Relaxed point defects in CdZn4Te4S (Imm2)

Each is one defect in a periodic cell, named by the atoms that it adds and removes. Nearby atoms may have rearranged, and its site needn't be the most stable one. Unless it was free, the lattice is the bulk crystal's, which may come from another functional.

One Cd vacancy (Cd5S6Te24Zn24), relaxed in r2SCAN+rVV10:
59
Lattice="-6.4139 10.5951 3.0196 -6.4139 -10.5951 -3.0196 -10.6899 10.5951 15.0981" pbc="T T T"
Te -6.412 -4.151 -1.159
Zn -8.565 -4.299 0.382
Te -12.831 1.4 1.735
Te -8.566 -2.11 1.827
Te -8.573 2.118 1.809
Te -4.256 2.109 1.825
Zn -6.412 5.982 3.038
Zn -10.738 -1.859 3.337
Zn -14.917 1.833 3.333
Zn -10.738 1.838 3.321
Zn -6.42 1.95 3.304
Zn -10.678 6.297 3.406
S -10.635 -0.004 4.727
Te -14.926 4.083 4.786
Te -10.731 4.081 4.784
Te -10.674 8.487 4.849
Te -6.414 9.178 4.762
Te -6.413 4.159 4.852
Cd -12.819 -0.002 6.083
Zn -17.053 4.277 6.337
Zn -8.604 4.286 6.331
Zn -12.828 8.65 6.346
Zn -12.828 4.283 6.364
Zn -8.503 8.742 6.359
S -12.835 10.608 7.628
Te -12.817 6.447 7.841
Te -17.124 6.472 7.785
Te -8.541 6.477 7.782
S -8.603 10.589 7.759
Te -12.833 2.147 7.883
Cd -14.908 10.601 9.132
Cd -10.761 10.603 9.128
Zn -19.255 6.282 9.336
Zn -14.974 6.316 9.334
Zn -14.974 1.831 9.4
Zn -10.669 6.315 9.367
Te -14.932 4.128 10.836
Te -19.251 8.419 10.876
Te -14.949 8.429 10.896
Te -10.695 8.444 10.901
Te -14.948 12.767 10.903
Te -10.697 12.761 10.907
Zn -17.1 4.646 12.094
Zn -17.107 8.655 12.372
Zn -21.384 8.776 12.403
Zn -12.817 8.763 12.428
Zn -12.819 12.443 12.439
Zn -17.1 12.543 12.399
S -17.103 10.587 13.663
S -21.446 10.595 13.752
S -12.763 10.6 13.756
Te -12.871 14.719 13.883
Te -17.093 14.755 13.907
Cd -19.292 10.589 15.016
Cd -14.918 10.59 15.018
Zn -19.24 14.899 15.442
Zn -14.973 14.893 15.472
Te -19.284 17.09 16.909
Te -14.924 17.102 16.906
